Relaxed point defects in AuInSe2 (R-3m)

Each is one defect in a periodic cell, named by the atoms that it adds and removes. Nearby atoms may have rearranged, and its site needn't be the most stable one. Unless it was free, the lattice is the bulk crystal's, which may come from another functional.

One Se vacancy (Au12In12Se23, charge +2), loosely relaxed in r2SCAN+rVV10:
47
Lattice="-8.0603 2.3268 -7.6775 -2.0151 -8.1438 -7.6775 -10.0754 1.1634 7.6775" pbc="T T T"
In -10.126 -3.366 -11.238
Se -8.135 -4.725 -10.156
Se -12.121 -4.695 -10.071
Se -16.124 -4.699 -10.041
Se -10.095 -1.05 -10.033
Au -8.364 -4.856 -7.758
Au -11.866 -4.798 -7.68
Au -6.1 -1.197 -7.748
Au -16.072 -4.696 -7.643
Au -10.149 -0.996 -7.646
Se -8.133 -4.74 -5.362
Se -14.071 -1.147 -5.352
Se -3.97 -4.758 -5.272
Se -12.028 -4.718 -5.286
Se -10.052 -1.068 -5.264
Se -6.025 -1.123 -5.348
Se -16.081 -4.736 -5.245
Se -11.986 2.258 -5.228
In -16.086 -2.36 -3.976
In -8.047 -2.391 -4.027
In -6.126 -5.838 -3.903
In -12.09 -2.393 -3.925
In -4.049 -2.377 -3.902
In -14.14 1.165 -3.876
In -13.993 -5.855 -3.71
In -10.13 -5.856 -3.688
In -5.883 1.037 -3.659
In -10.256 1.028 -3.535
Se -6.102 -3.528 -2.479
Se -16.186 -0.067 -2.469
Se -8.049 -0.012 -2.451
Se -14.161 -3.485 -2.401
Se -10.044 -3.429 -2.432
Se -12.262 -0.144 -2.321
Se -3.958 -0.145 -2.328
Au -11.988 -5.35 -0.368
Au -6.091 -3.5 -0.077
Au -14.019 -3.506 0.008
Au -10.064 -3.449 -0.022
Au -8.047 0.24 -0.045
Au -3.954 -0.246 0.064
Au -12.053 -0.041 0.058
Se -10.13 -3.617 2.369
Se -12.041 0.009 2.443
Se -8.054 0.055 2.364
In -10.04 -1.24 3.706
Se -10.067 1.14 5.515

One In vacancy (Au12In11Se24, charge -3), loosely relaxed in r2SCAN+rVV10:
47
Lattice="-8.0603 2.3268 -7.6775 -2.0151 -8.1438 -7.6775 -10.0754 1.1634 7.6775" pbc="T T T"
Se -10.119 -5.853 -12.908
In -10.092 -3.473 -11.523
Se -8.012 -4.627 -10.132
Se -10.067 -1.15 -10.094
Se -12.206 -4.595 -10.043
Au -15.829 -4.785 -7.732
Au -4.178 -4.604 -7.675
Au -7.489 -4.323 -7.739
Au -6.068 -1.324 -7.672
Au -14.076 -1.144 -7.66
Au -10.038 -1.013 -7.691
Au -12.37 -4.537 -7.633
Au -8.636 1.982 -7.621
Se -8.038 -4.642 -5.408
Se -16.002 -4.722 -5.323
Se -11.92 -4.732 -5.287
Se -4.054 -4.655 -5.272
Se -6.051 -1.187 -5.27
Se -14.012 -1.109 -5.266
Se -10.044 -1.093 -5.291
In -16.109 -2.322 -4.01
In -13.924 -5.81 -3.848
In -6.223 -5.831 -3.841
In -12.017 -2.46 -3.848
In -8.155 -2.477 -3.836
In -4.028 -2.33 -3.844
In -6.021 1.134 -3.838
In -14.18 1.291 -3.837
In -10.084 1.151 -3.678
Se -8.226 -6.911 -2.398
Se -10.1 -3.668 -2.399
Se -14.185 -3.479 -2.398
Se -6.06 -3.503 -2.377
Se -16.148 -0.08 -2.395
Se -12.183 -0.061 -2.423
Se -8.055 -0.135 -2.363
Se -4.003 -0.01 -2.411
Au -10.053 -3.173 -0.055
Au -8.084 -0.318 0.048
Au -3.876 -0.052 -0.009
Au -12.116 -0.027 -0.028
Se -10.077 -3.363 2.355
Se -12.073 0.003 2.368
Se -3.949 -0.018 2.391
Se -8.038 0.173 2.393
In -9.978 -1.022 3.833
Se -10.102 1.141 5.403

One In vacancy (Au12In11Se24, charge -2, atomic moments summing to 0.7 μB), relaxed in r2SCAN+rVV10:
47
Lattice="-8.0603 2.3268 -7.6775 -2.0151 -8.1438 -7.6775 -10.0754 1.1634 7.6775" pbc="T T T"
Se -10.128 -5.848 -12.893
In -10.083 -3.473 -11.522
Se -8.005 -4.631 -10.151
Se -16.238 -4.612 -10.077
Se -10.083 -1.151 -10.082
Se -12.235 -4.568 -10.021
Au -15.612 -4.812 -7.758
Au -7.285 -4.207 -7.789
Au -4.249 -4.502 -7.694
Au -6.011 -1.436 -7.689
Au -14.079 -1.17 -7.692
Au -10.11 -0.902 -7.676
Au -12.594 -4.507 -7.604
Au -8.841 1.868 -7.575
Se -8.008 -4.615 -5.494
Se -15.97 -4.749 -5.342
Se -11.968 -4.705 -5.285
Se -4.037 -4.639 -5.291
Se -6.034 -1.185 -5.283
Se -14.005 -1.118 -5.296
Se -10.059 -1.052 -5.275
In -16.126 -2.33 -4.106
In -6.215 -5.833 -3.906
In -8.165 -2.469 -3.883
In -13.932 -5.812 -3.774
In -12.022 -2.434 -3.838
In -4.029 -2.331 -3.842
In -6.036 1.137 -3.845
In -14.169 1.261 -3.846
In -10.067 1.159 -3.581
Se -10.099 -3.649 -2.414
Se -6.085 -3.52 -2.41
Se -14.212 -3.448 -2.416
Se -16.135 -0.119 -2.413
Se -12.186 -0.055 -2.388
Se -4.022 -0.021 -2.396
Se -8.047 -0.168 -2.337
Au -9.98 -3.035 -0.088
Au -3.813 -0.163 0.008
Au -12.109 0.003 0.008
Au -8.151 -0.46 0.08
Se -10.085 -3.329 2.329
Se -3.92 -0.051 2.408
Se -12.047 0.024 2.403
Se -8.03 0.151 2.407
In -9.968 -1.026 3.875
Se -10.125 1.117 5.488

One interstitial Au atom (Au13In12Se24, charge +3), loosely relaxed in r2SCAN+rVV10:
49
Lattice="-8.0603 2.3268 -7.6775 -2.0151 -8.1438 -7.6775 -10.0754 1.1634 7.6775" pbc="T T T"
Se -10.046 -5.786 -13.069
In -10.042 -3.535 -11.588
Se -16.231 -4.712 -10.08
Se -12.116 -4.689 -10.136
Se -8.103 -4.683 -10.085
Se -10.023 -1.266 -10.058
Au -12.058 -4.606 -7.756
Au -16.09 -4.67 -7.699
Au -8.041 -4.667 -7.697
Au -4.062 -4.723 -7.676
Au -9.986 -1.313 -7.682
Au -6.095 -1.171 -7.673
Au -14.245 -1.257 -7.62
Se -12.039 -4.609 -5.374
Se -4.014 -4.699 -5.296
Se -16.05 -4.648 -5.316
Se -7.979 -4.615 -5.311
Se -14.092 -1.17 -5.258
Se -10.039 -1.183 -5.314
Se -6.071 -1.128 -5.291
In -10.073 -5.823 -3.958
In -10.046 1.177 -3.995
In -16.135 -2.333 -3.879
In -12.094 -2.343 -3.856
In -14.124 1.157 -3.872
In -6.066 1.228 -3.946
In -6.133 -5.925 -3.79
In -14.084 -5.74 -3.811
In -8.185 -2.362 -3.77
In -4.139 -2.374 -3.103
Se -12.095 -0.002 -2.46
Se -8.094 -0.004 -2.46
Se -10.179 -3.569 -2.392
Se -14.161 -3.468 -2.377
Se -16.12 -0.056 -2.376
Se -4.101 0.119 -2.391
Se -6.254 -3.621 -2.316
Au -12.087 -6.952 -0.098
Au -7.985 0.012 -0.081
Au -11.983 0.062 -0.106
Au -10.094 -3.488 -0.008
Au -4.12 0.167 -0.015
Au -13.865 -1.028 1.83
Se -8.006 0.008 2.3
Se -11.728 0.199 2.259
Se -10.046 -3.447 2.375
Se -4.032 0.017 2.352
In -10.005 -1.196 3.884
Se -10.094 1.156 5.201

One interstitial In atom (Au12In13Se24, charge +3), loosely relaxed in r2SCAN+rVV10:
49
Lattice="-8.0603 2.3268 -7.6775 -2.0151 -8.1438 -7.6775 -10.0754 1.1634 7.6775" pbc="T T T"
Se -9.981 -5.771 -12.953
In -10.009 -3.553 -11.381
Se -10.074 -1.207 -10.09
Se -16.198 -4.719 -10.015
Se -12.039 -4.748 -10.037
Se -8.017 -4.632 -9.962
Au -11.666 -4.976 -7.655
Au -20.024 -4.607 -7.655
Au -9.955 -1.272 -7.697
Au -8.476 -4.932 -7.601
Au -16.259 -4.671 -7.635
In -6.215 -3.58 -6.807
Se -14.039 -1.123 -5.363
Se -11.951 -4.692 -5.271
Se -16.147 -4.627 -5.256
Se -4.021 -4.64 -5.305
Se -9.948 -1.186 -5.299
Se -6.03 -1.165 -5.31
Se -8.066 -4.66 -5.196
In -14.104 -5.805 -3.969
In -10.054 1.174 -3.96
In -16.035 -2.279 -3.914
In -12.055 -2.298 -3.932
In -14.056 1.185 -3.934
In -3.953 -2.282 -3.818
In -6.055 1.252 -3.709
In -6.059 -5.892 -3.632
In -8.137 -2.294 -3.62
In -10.258 -5.927 -3.541
Se -14.079 -3.511 -2.467
Se -16.123 0.033 -2.471
Se -12.088 0.001 -2.477
Se -6.043 -3.486 -2.45
Se -4.062 0.024 -2.417
Se -8.109 0.1 -2.358
Se -10.176 -3.525 -2.336
Au -14.005 -3.536 -0.058
Au -6.061 -3.492 -0.065
Au -12.074 0.009 -0.08
Au -16.123 0.12 -0.064
Au -10.165 -3.601 0.044
Au -4.09 0.155 -0.024
Au -8.102 0.543 0.024
Se -12.066 0.01 2.32
Se -10.07 -3.537 2.425
Se -8.02 0.132 2.405
Se -3.983 0.123 2.372
In -10.067 -1.18 3.712
Se -10.279 1.038 5.34

One interstitial In atom (Au12In13Se24, charge +1), loosely relaxed in r2SCAN+rVV10:
49
Lattice="-8.0603 2.3268 -7.6775 -2.0151 -8.1438 -7.6775 -10.0754 1.1634 7.6775" pbc="T T T"
Se -10.047 -5.747 -12.935
In -10.099 -3.508 -11.358
Se -16.203 -4.676 -10.051
Se -12.169 -4.741 -10.07
Se -10.156 -1.14 -10.052
Se -8.071 -4.686 -9.986
Au -12.183 -4.754 -7.686
Au -16.196 -4.653 -7.658
Au -10.315 -1.184 -7.664
Au -6.153 -1.169 -7.665
Au -8.014 -4.627 -7.595
Au -13.819 -1.104 -7.592
Se -16.112 -4.647 -5.266
Se -12.085 -4.634 -5.307
Se -10.093 -1.216 -5.279
Se -6.093 -1.15 -5.25
Se -3.979 -4.744 -5.244
Se -8.039 -4.619 -5.204
Se -14.068 -1.147 -5.19
In -10.095 1.153 -4.006
In -14.076 -5.838 -3.852
In -6.083 -5.861 -3.803
In -10.131 -5.827 -3.848
In -4.132 -2.396 -3.78
In -16.182 -2.347 -3.84
In -12.089 -2.339 -3.793
In -14.105 1.177 -3.809
In -6.052 1.169 -3.799
In -8.086 -2.332 -3.716
Se -14.116 -3.589 -2.369
Se -16.228 -0.012 -2.403
Se -8.142 0.017 -2.396
Se -4.062 -0.043 -2.428
Se -6.071 -3.552 -2.306
Se -10.146 -3.544 -2.348
Se -12.042 0.044 -2.305
In -13.658 -1.056 -0.069
Au -12.144 -6.604 0.033
Au -13.686 -3.873 0.031
Au -10.345 -3.665 0.043
Au -4.15 -0.076 -0.037
Au -8.186 0.013 0
Au -11.182 0.562 0.021
Se -12.027 0.039 2.33
Se -10.135 -3.51 2.432
Se -8.064 -0.002 2.396
Se -4.083 0.004 2.354
In -10.122 -1.147 3.823
Se -10.111 1.182 5.336

One interstitial In atom (Au12In13Se24, charge +2, atomic moments summing to 0.7 μB), loosely relaxed in r2SCAN+rVV10:
49
Lattice="-8.0603 2.3268 -7.6775 -2.0151 -8.1438 -7.6775 -10.0754 1.1634 7.6775" pbc="T T T"
Se -9.985 -5.828 -12.908
In -9.987 -3.488 -11.435
Se -10.017 -1.141 -10.076
Se -12.055 -4.65 -10.036
Se -16.068 -4.631 -10.009
Se -8.061 -4.655 -9.879
Au -9.766 -1.03 -7.682
Au -6.504 -0.894 -7.68
Au -9.111 -5.273 -7.631
Au -11.979 -4.731 -7.629
Au -16.062 -4.556 -7.614
In -6.626 -3.642 -7.574
Au -7.884 1.925 -7.612
Se -7.994 -4.623 -5.398
Se -3.924 -4.635 -5.254
Se -14.026 -1.082 -5.328
Se -9.961 -1.108 -5.284
Se -6.033 -1.066 -5.274
Se -11.997 -4.689 -5.224
Se -16.094 -4.624 -5.222
In -16.005 -2.264 -3.94
In -12.038 -2.307 -3.929
In -14.098 -5.821 -3.827
In -6.01 -5.818 -3.83
In -8.028 -2.304 -3.819
In -3.974 -2.311 -3.837
In -14.033 1.217 -3.821
In -10.012 1.182 -3.788
In -6.049 1.189 -3.723
In -10.116 -5.849 -3.57
Se -14.091 -3.476 -2.4
Se -10.06 -3.46 -2.385
Se -6.047 -3.502 -2.441
Se -16.156 0.037 -2.406
Se -12.087 -0.028 -2.419
Se -4.036 -0.02 -2.378
Se -8.065 -0.012 -2.313
Au -9.959 -3.523 0.004
Au -6.144 -3.501 -0.044
Au -14.124 -3.425 0.011
Au -12.084 0.018 -0.027
Au -4.027 0.003 0.016
Au -7.992 0.115 0.073
Se -10.009 -3.506 2.393
Se -12.055 0.042 2.366
Se -3.937 0.043 2.407
Se -7.964 0.107 2.46
In -10.043 -1.152 3.738
Se -10.127 1.052 5.359

Se in place of one Au atom (Au11In12Se25, charge +1), loosely relaxed in r2SCAN+rVV10:
48
Lattice="-8.0603 2.3268 -7.6775 -2.0151 -8.1438 -7.6775 -10.0754 1.1634 7.6775" pbc="T T T"
Se -10.074 -5.825 -13.28
In -10.113 -3.554 -11.563
Se -8.111 -4.715 -10.152
Se -16.167 -4.678 -10.085
Se -12.131 -4.72 -10.074
Se -10.106 -1.253 -10.062
Au -12.137 -4.917 -7.661
Au -16.005 -4.718 -7.693
Au -8.125 -4.739 -7.742
Au -10.16 -1.252 -7.676
Au -6.018 -1.269 -7.698
Au -14.081 -1.163 -7.66
Au -4.11 -4.594 -7.646
Se -15.994 -4.679 -5.302
Se -12.119 -4.705 -5.251
Se -8.066 -4.659 -5.335
Se -4.03 -4.628 -5.257
Se -5.981 -1.203 -5.311
Se -14.058 -1.147 -5.262
Se -10.08 -1.148 -5.291
In -6.047 1.183 -4.026
In -10.1 -5.849 -3.888
In -6.076 -5.822 -3.851
In -16.124 -2.361 -3.876
In -8.059 -2.316 -3.899
In -12.086 -2.35 -3.831
In -14.119 1.176 -3.848
In -14.106 -5.822 -3.659
In -4.041 -2.351 -3.736
In -10.263 1.07 -3.708
Se -8.099 0.058 -2.475
Se -14.16 -3.46 -2.359
Se -10.083 -3.515 -2.426
Se -6.124 -3.521 -2.376
Se -16.14 -0.042 -2.408
Se -4.163 -0.006 -2.389
Se -12.179 -0.056 -2.257
Au -8.272 0.157 -0.056
Se -11.414 -5.968 -0.005
Au -10.101 -3.487 -0.021
Au -4.154 -0.024 0
Au -11.724 0.213 0.12
Se -10.056 -3.495 2.381
Se -8.102 -0.003 2.361
Se -4.021 0 2.387
Se -11.991 0.052 2.524
In -10.063 -1.228 3.864
Se -10.131 1.138 5.585

Se in place of one Au atom (Au11In12Se25, charge -1), loosely relaxed in r2SCAN+rVV10:
48
Lattice="-8.0603 2.3268 -7.6775 -2.0151 -8.1438 -7.6775 -10.0754 1.1634 7.6775" pbc="T T T"
Se -10.096 -5.857 -12.823
In -10.146 -3.501 -11.518
Se -16.165 -4.664 -10.115
Se -10.138 -1.167 -10.074
Se -12.17 -4.628 -10.05
Se -8.121 -4.621 -10.044
Au -4.097 -4.808 -7.672
Au -16.15 -4.64 -7.709
Au -12.223 -4.46 -7.674
Au -8.116 -4.549 -7.665
Au -14.148 -1.308 -7.691
Au -6.042 -1.181 -7.66
Au -10.129 -1.137 -7.677
Se -16.186 -4.618 -5.304
Se -12.163 -4.64 -5.298
Se -8.074 -4.6 -5.283
Se -4.039 -4.605 -5.281
Se -14.127 -1.19 -5.294
Se -10.105 -1.152 -5.282
Se -6.055 -1.151 -5.26
In -14.243 -5.862 -3.862
In -6.051 -5.879 -3.932
In -10.091 -5.805 -3.917
In -14.131 1.168 -3.904
In -10.214 1.211 -3.882
In -12.137 -2.364 -3.848
In -16.147 -2.318 -3.798
In -8.102 -2.301 -3.796
In -4.082 -2.247 -3.745
In -6.043 1.14 -3.719
Se -6.108 -3.559 -2.412
Se -14.174 -3.548 -2.391
Se -10.14 -3.509 -2.388
Se -16.164 0.006 -2.383
Se -12.18 -0.021 -2.428
Se -8.161 -0.004 -2.384
Se -4.059 0.005 -2.212
Au -10.104 -3.478 0.008
Au -8.106 -0.123 -0.013
Au -12.244 -0.021 -0.038
Se -0.113 -0.005 -0.036
Au -2.578 0.149 0.069
Se -4.071 0.021 2.208
Se -12.161 -0.019 2.349
Se -10.087 -3.483 2.403
Se -8.078 -0.026 2.361
In -10.125 -1.165 3.811
Se -10.104 1.18 5.125

Se in place of one In atom (Au12In11Se25, charge +1), relaxed in r2SCAN+rVV10:
48
Lattice="-8.0603 2.3268 -7.6775 -2.0151 -8.1438 -7.6775 -10.0754 1.1634 7.6775" pbc="T T T"
Se -10.01 -5.777 -13.029
In -10.061 -3.515 -11.508
Se -12.074 -4.713 -10.066
Se -10.077 -1.169 -10.08
Se -8.121 -4.695 -10.008
Se -16.205 -4.63 -10.048
Au -11.672 -4.961 -7.685
Au -3.996 -4.722 -7.676
Au -16.536 -4.349 -7.676
Au -14.145 -1.189 -7.672
Au -10.031 -1.224 -7.681
Au -6.088 -1.125 -7.681
Au -8.426 -4.879 -7.631
Se -12.002 -4.68 -5.313
Se -8.103 -4.681 -5.268
Se -4.022 -4.66 -5.277
Se -16.134 -4.597 -5.296
Se -14.093 -1.16 -5.277
Se -10.041 -1.183 -5.279
Se -6.041 -1.163 -5.282
In -14.103 -5.811 -3.873
In -10.053 1.176 -3.907
In -6.055 1.186 -3.851
Se -10.074 -5.819 -3.842
In -6.044 -5.825 -3.81
In -16.139 -2.34 -3.781
In -12.091 -2.322 -3.841
In -8.059 -2.32 -3.803
In -4.028 -2.329 -3.845
In -14.099 1.158 -3.842
Se -10.095 -3.574 -2.371
Se -14.103 -3.525 -2.402
Se -6.075 -3.512 -2.393
Se -16.149 0.014 -2.406
Se -12.095 -0.005 -2.407
Se -8.097 0.048 -2.39
Se -4.035 0.001 -2.408
Au -11.719 -6.754 -0.051
Au -10.043 -3.994 0.003
Au -12.038 0.028 -0.012
Au -4.067 0.067 -0.009
Au -8.094 0.502 -0.009
Se -10.035 -3.539 2.384
Se -12.055 0.02 2.388
Se -4.03 0.035 2.394
Se -8.036 0.081 2.365
In -10.072 -1.173 3.8
Se -10.03 1.188 5.263

Au in place of one Se atom (Au13In12Se23, charge +1), loosely relaxed in r2SCAN+rVV10:
48
Lattice="-8.0603 2.3268 -7.6775 -2.0151 -8.1438 -7.6775 -10.0754 1.1634 7.6775" pbc="T T T"
In -10.064 -3.325 -11.243
Se -8.193 -4.931 -10.316
Se -16.115 -4.656 -10.156
Se -12.151 -4.55 -9.997
Se -10.06 -1.035 -9.972
Au -8.356 -5.041 -7.878
Au -16.206 -4.503 -7.743
Au -14.129 -1.218 -7.709
Au -12.059 -4.58 -7.6
Au -10.137 -1.046 -7.585
Au -19.188 -4.376 -7.345
Au -8.947 1.236 -6.038
Se -8.063 -4.647 -5.481
Se -16.018 -4.704 -5.348
Se -14.068 -1.202 -5.302
Se -5.97 -1.146 -5.335
Se -12.153 -4.694 -5.21
Se -3.921 -4.629 -5.209
Se -10.075 -1.116 -5.194
Se -11.856 2.217 -5.182
In -6.455 1.481 -4.875
In -6.073 -5.793 -4.022
In -16.191 -2.395 -3.957
In -10.048 -5.814 -3.923
In -8.03 -2.308 -3.883
In -14.128 1.135 -3.906
In -12.163 -2.445 -3.747
In -4.03 -2.218 -3.71
In -14.059 -5.946 -3.414
In -10.2 1.117 -3.27
Se -16.154 -0.094 -2.452
Se -7.935 0.078 -2.522
Se -10.059 -3.545 -2.41
Se -6.096 -3.533 -2.442
Se -14.227 -3.507 -2.316
Se -12.277 -0.12 -2.242
Se -4.116 0.011 -2.229
Au -16.089 -0.094 -0.053
Au -7.898 0.175 -0.114
Au -10.132 -3.812 -0.011
Au -14.033 -3.488 0.075
Au -3.574 -0.347 0.098
Au -12.137 -0.003 0.146
Se -7.994 0.014 2.296
Se -10.128 -3.529 2.38
Se -12.036 0.061 2.534
In -10.003 -1.086 3.866
Se -9.875 1.162 5.496

In in place of one Se atom (Au12In13Se23, charge +3), loosely relaxed in r2SCAN+rVV10:
48
Lattice="-8.0603 2.3268 -7.6775 -2.0151 -8.1438 -7.6775 -10.0754 1.1634 7.6775" pbc="T T T"
In -10.143 -3.376 -11.202
Se -8.187 -4.713 -10.059
Se -12.112 -4.753 -10.026
Se -16.213 -4.697 -10.012
Se -10.088 -1.029 -9.998
Au -11.762 -4.899 -7.651
Au -8.561 -4.904 -7.675
Au -14.14 -1.212 -7.706
Au -16.497 -4.591 -7.616
Au -10.209 -0.784 -7.607
In -8.004 1.01 -7.152
Se -3.912 -4.837 -5.27
Se -12.025 -4.719 -5.274
Se -8.095 -4.698 -5.306
Se -14.118 -1.177 -5.304
Se -5.999 -1.132 -5.254
Se -16.245 -4.677 -5.217
Se -10.098 -1.078 -5.212
Se -12.022 2.25 -5.193
In -12.152 -2.406 -3.877
In -8.045 -2.387 -3.892
In -4.022 -2.432 -3.896
In -14.174 1.156 -3.859
In -6.104 -5.872 -3.84
In -14.077 -5.827 -3.822
In -10.072 -5.824 -3.771
In -16.111 -2.351 -3.841
In -10.314 1.003 -3.498
In -5.883 1.046 -3.512
Se -14.121 -3.578 -2.363
Se -6.067 -3.563 -2.433
Se -10.084 -3.412 -2.372
Se -16.216 -0.022 -2.396
Se -8.074 -0.004 -2.428
Se -12.321 -0.16 -2.288
Se -3.926 -0.172 -2.296
Au -11.304 -5.684 -0.277
Au -13.699 -3.793 0.015
Au -10.056 -3.339 0.045
Au -16.158 0.096 0.009
Au -8.059 0.268 -0.029
Au -3.901 -0.249 0.095
Au -12.053 -0.073 0.075
Se -10.12 -3.571 2.442
Se -8.05 0.052 2.367
Se -12.065 0.006 2.45
In -10.038 -1.18 3.73
Se -10.112 1.167 5.417

In in place of one Au atom (Au11In13Se24, charge +2), loosely relaxed in r2SCAN+rVV10:
48
Lattice="-8.0603 2.3268 -7.6775 -2.0151 -8.1438 -7.6775 -10.0754 1.1634 7.6775" pbc="T T T"
Se -10.057 -5.757 -13.13
In -10.102 -3.613 -11.369
Se -12.158 -4.788 -10.058
Se -16.207 -4.694 -10.063
Se -8.034 -4.71 -10.056
Se -10.107 -1.218 -10.096
Au -12.1 -5.141 -7.661
Au -4.01 -4.826 -7.654
Au -16.135 -4.673 -7.672
Au -8.004 -4.672 -7.654
Au -10.127 -1.238 -7.706
Au -6.14 -1.227 -7.72
Au -14.001 -1.119 -7.656
Se -16.046 -4.673 -5.283
Se -12.078 -4.7 -5.274
Se -4.004 -4.723 -5.25
Se -8.047 -4.649 -5.256
Se -14.05 -1.156 -5.255
Se -10.042 -1.195 -5.318
Se -5.988 -1.151 -5.329
In -10.138 -5.876 -3.851
In -16.129 -2.36 -3.899
In -7.997 -2.298 -3.88
In -10.165 1.119 -3.925
In -6.002 1.162 -3.868
In -14.034 -5.86 -3.783
In -6.101 -5.845 -3.785
In -4.04 -2.353 -3.83
In -12.052 -2.302 -3.823
In -14.094 1.156 -3.834
Se -8.118 0.062 -2.469
Se -14.113 -3.516 -2.382
Se -10.074 -3.524 -2.41
Se -6.063 -3.507 -2.377
Se -16.171 -0.048 -2.437
Se -4.044 -0.039 -2.417
Se -12.091 -0.008 -2.337
In -12.067 -5.548 0.027
Au -10.152 -3.585 -0.012
Au -4.116 -0.032 -0.029
Au -11.611 0.234 0.04
Au -8.412 0.252 -0.05
Se -10.099 -3.546 2.384
Se -11.994 0.015 2.433
Se -8.104 -0.001 2.365
Se -4.064 0.02 2.361
In -10.076 -1.215 3.816
Se -10.108 1.173 5.558

In in place of one Au atom (Au11In13Se24, charge +1, atomic moments summing to 0.7 μB), loosely relaxed in r2SCAN+rVV10:
48
Lattice="-8.0603 2.3268 -7.6775 -2.0151 -8.1438 -7.6775 -10.0754 1.1634 7.6775" pbc="T T T"
Se -10.037 -5.794 -13.115
In -10.102 -3.614 -11.414
Se -12.153 -4.778 -10.065
Se -16.187 -4.7 -10.061
Se -8.044 -4.706 -10.052
Se -10.125 -1.228 -10.104
Au -12.092 -5.108 -7.663
Au -4.088 -4.773 -7.665
Au -16.117 -4.714 -7.671
Au -8.001 -4.706 -7.65
Au -10.231 -1.249 -7.717
Au -6.03 -1.238 -7.706
Au -13.941 -1.119 -7.655
Se -16.048 -4.68 -5.282
Se -12.073 -4.697 -5.27
Se -8.06 -4.665 -5.254
Se -4.033 -4.704 -5.255
Se -14.038 -1.158 -5.259
Se -10.062 -1.2 -5.331
Se -6.002 -1.163 -5.314
In -10.119 1.132 -3.951
In -16.127 -2.356 -3.887
In -8.02 -2.317 -3.87
In -6.022 1.167 -3.867
In -14.03 -5.873 -3.787
In -10.148 -5.889 -3.824
In -6.093 -5.83 -3.782
In -4.047 -2.359 -3.843
In -12.053 -2.305 -3.816
In -14.086 1.152 -3.837
Se -8.117 0.042 -2.454
Se -14.138 -3.512 -2.401
Se -10.065 -3.519 -2.403
Se -6.062 -3.502 -2.368
Se -16.134 -0.044 -2.417
Se -12.067 0.008 -2.361
Se -4.054 -0.041 -2.419
In -12.112 -5.487 0.013
Au -10.128 -3.56 0.007
Au -4.117 -0.021 -0.028
Au -11.654 0.229 0.024
Au -8.4 0.224 -0.04
Se -10.079 -3.511 2.411
Se -12.007 0.006 2.418
Se -8.098 -0.003 2.37
Se -4.052 0.025 2.364
In -10.072 -1.182 3.858
Se -10.103 1.126 5.519

One Au vacancy (Au22In23Se46, charge -1), relaxed in r2SCAN+rVV10:
91
Lattice="-12.0905 2.3268 -7.6775 -10.0754 -10.4706 0 -12.0905 4.6536 7.6775" pbc="T T T"
Se -12.07 2.329 -5.455
Se -18.113 -8.15 -5.281
Se -20.136 -4.651 -5.272
Se -16.117 -4.655 -5.281
Se -18.139 -1.203 -5.277
Se -14.109 -1.198 -5.296
Se -16.131 2.317 -5.294
In -13.993 1.227 -3.953
In -22.163 -5.921 -3.925
In -14.102 -5.837 -3.862
In -10.163 1.22 -3.925
In -26.194 -5.809 -3.827
In -18.124 -5.802 -3.817
In -24.181 -2.346 -3.797
In -20.163 -2.335 -3.799
In -16.106 -2.304 -3.811
In -12.092 -2.323 -3.827
In -18.112 1.152 -3.841
In -6.047 1.163 -3.839
Se -20.137 -6.954 -2.395
Se -16.107 -6.956 -2.388
Se -12.097 -6.944 -2.391
Se -26.219 -3.464 -2.366
Se -22.164 -3.534 -2.401
Se -18.121 -3.454 -2.361
Se -14.096 -3.493 -2.39
Se -10.076 -3.483 -2.388
Se -24.173 0.029 -2.403
Se -20.154 0.034 -2.399
Se -12.089 0.024 -2.396
Se -16.056 0.063 -2.431
Se -8.103 0.057 -2.426
Se -22.156 3.486 -2.393
Se -18.143 3.502 -2.397
Se -14.107 3.509 -2.399
Au -20.121 -6.974 0.003
Au -16.092 -6.969 0.005
Au -12.142 -6.88 0.002
Au -8.013 -6.887 0.012
Au -30.133 -3.495 0.006
Au -26.201 -3.504 0.032
Au -22.162 -3.512 -0.003
Au -18.155 -3.505 0.037
Au -14.09 -3.528 0.004
Au -10.081 -3.524 0.008
Au -6.04 -3.522 0.001
Au -28.22 0.031 -0.001
Au -24.179 0.033 -0.007
Au -20.17 0.036 -0.004
Au -16.105 0.012 -0.036
Au -12.098 0.02 0.004
Au -8.057 0.013 -0.032
Au -4.126 0.002 -0.006
Au -26.247 3.395 -0.012
Au -22.119 3.388 -0.001
Au -18.168 3.478 -0.004
Au -14.139 3.484 0
Se -20.153 -7 2.401
Se -16.117 -6.994 2.398
Se -12.103 -6.978 2.394
Se -18.204 -3.555 2.431
Se -26.157 -3.548 2.426
Se -22.172 -3.516 2.397
Se -14.106 -3.526 2.399
Se -10.088 -3.522 2.404
Se -24.184 -0.008 2.389
Se -20.163 0.001 2.39
Se -16.139 -0.038 2.361
Se -12.096 0.041 2.401
Se -8.041 -0.028 2.367
Se -22.163 3.453 2.391
Se -18.153 3.465 2.389
Se -14.123 3.463 2.398
In -16.148 -4.643 3.841
In -22.168 -1.169 3.828
In -18.154 -1.189 3.811
In -14.097 -1.157 3.799
In -10.079 -1.147 3.798
In -16.136 2.31 3.817
In -8.065 2.317 3.828
In -24.099 -4.711 3.926
In -20.158 2.345 3.862
In -12.097 2.428 3.926
In -20.267 -4.718 3.954
Se -18.128 -5.808 5.294
Se -20.15 -2.293 5.297
Se -16.121 -2.289 5.277
Se -18.142 1.163 5.281
Se -14.125 1.159 5.272
Se -16.147 4.657 5.281
Se -22.191 -5.821 5.454
